Relaxed structures: P213 RuSi(100) on I4/mmm CaO2(001)

1 cell of RuSi(100) on 2 of CaO2(001), with [001] along [110]; the film is strained by −1.5% and −1.5% in the plane and +2.1% along its normal. The learned potential PET-MAD placed the film on the substrate, for up to three pairs of terminations. DFT then relaxed up to 6 Å on each side of the interface, with the rest of the substrate held and the rest of the film rigid, and the same atoms of each slab alone.

The interface (12 Ca, 24 O, 20 Ru and 20 Si atoms), relaxed in r2SCAN+rVV10:
76
Lattice="3.2731 3.2731 0 -3.2731 3.2731 0 0 0 56" pbc="T T F"
O -0.003 3.264 6.693
O -0.002 6.537 6.693
Ca -1.639 4.902 7.516
Ca 1.634 4.902 7.516
O 0 3.267 8.202
O 0 6.54 8.202
O 1.622 1.641 10.055
O 1.622 4.914 10.055
Ca -0.01 3.274 10.817
Ca 3.264 3.274 10.817
O -1.637 1.637 11.553
O 1.637 1.637 11.553
O 0 0 13.366
O 0 3.273 13.366
Ca -1.637 1.637 14.118
Ca 1.637 1.637 14.118
O 0 0 14.87
O 0 3.273 14.87
O -1.637 1.637 16.683
O 1.637 1.637 16.683
Ca 0 0 17.435
Ca 0 3.273 17.435
O -1.637 1.637 18.186
O 1.637 1.637 18.186
O 0 0 20
O 0 3.273 20
Ca -1.619 4.901 20.481
Ca -1.601 1.635 21.069
O 0.098 3.215 21.484
O 0.032 6.513 21.49
O -1.615 1.679 23.375
Ca 0.048 3.285 23.828
O -1.609 4.896 23.806
Ca -0.019 0.031 23.872
O -1.587 4.177 25.157
O 1.567 3.558 25.773
Ru -1.247 5.18 26.905
Si 0.952 4.297 27.114
Si -2.786 3.48 27.861
Ru -0.613 2.605 28.044
Ru 1.824 3.513 29.276
Si -0.582 4.565 29.387
Si 0.003 1.895 30.234
Ru -2.216 2.753 30.403
Ru -1.365 5.174 31.634
Si 1.041 4.115 31.802
Si -2.818 3.53 32.599
Ru -0.603 2.663 32.779
Ru 1.831 3.499 34.026
Si -0.579 4.558 34.209
Si 0.016 1.874 34.998
Ru -2.2 2.744 35.178
Ru -1.36 5.177 36.427
Si 1.051 4.119 36.607
Si -2.818 3.53 37.4
Ru -0.603 2.663 37.58
Ru 1.831 3.499 38.827
Si -0.579 4.558 39.01
Si 0.016 1.874 39.8
Ru -2.2 2.744 39.98
Ru -1.36 5.177 41.228
Si 1.051 4.119 41.408
Si -2.818 3.53 42.201
Ru -0.603 2.663 42.382
Ru 1.831 3.499 43.628
Si -0.579 4.558 43.811
Si 0.015 1.879 44.598
Ru -2.209 2.758 44.769
Ru -1.34 5.174 46.02
Si 1.072 4.118 46.172
Si -2.81 3.531 47.042
Ru -0.568 2.629 47.065
Ru 1.732 3.507 48.4
Si -0.549 4.6 48.567
Si 0.097 1.847 49.283
Ru -2.117 2.94 49.32

The strained slab of P213 RuSi(100) alone (20 Ru and 20 Si atoms), relaxed in r2SCAN+rVV10:
40
Lattice="3.2731 3.2731 0 -3.2731 3.2731 0 0 0 35.84" pbc="T T F"
Si 0.989 4.131 6.827
Ru -1.184 5.225 6.775
Si -2.839 3.579 7.501
Ru -0.666 2.583 7.734
Ru 1.779 3.541 9.052
Si -0.594 4.581 9.064
Si -0.016 1.916 9.944
Ru -2.241 2.761 10.114
Ru 1.885 1.897 11.359
Si 1.009 4.119 11.512
Si -2.851 3.53 12.315
Ru -0.636 2.663 12.495
Ru 1.798 3.499 13.742
Si -0.613 4.558 13.925
Si -0.017 1.874 14.715
Ru -2.233 2.744 14.895
Ru 1.88 1.903 16.143
Si 1.018 4.119 16.323
Si -2.851 3.53 17.116
Ru -0.636 2.663 17.297
Ru 1.798 3.499 18.543
Si -0.613 4.558 18.726
Si -0.017 1.874 19.516
Ru -2.233 2.744 19.696
Ru 1.88 1.903 20.944
Si 1.018 4.119 21.125
Si -2.851 3.53 21.918
Ru -0.636 2.663 22.098
Ru 1.798 3.499 23.345
Si -0.613 4.558 23.527
Si -0.018 1.879 24.314
Ru -2.242 2.758 24.486
Ru 1.9 1.9 25.736
Si 1.039 4.118 25.888
Ru -0.601 2.629 26.781
Si -2.843 3.531 26.758
Ru 1.699 3.507 28.116
Si -0.582 4.6 28.283
Si 0.064 1.847 28.999
Ru -2.15 2.94 29.036
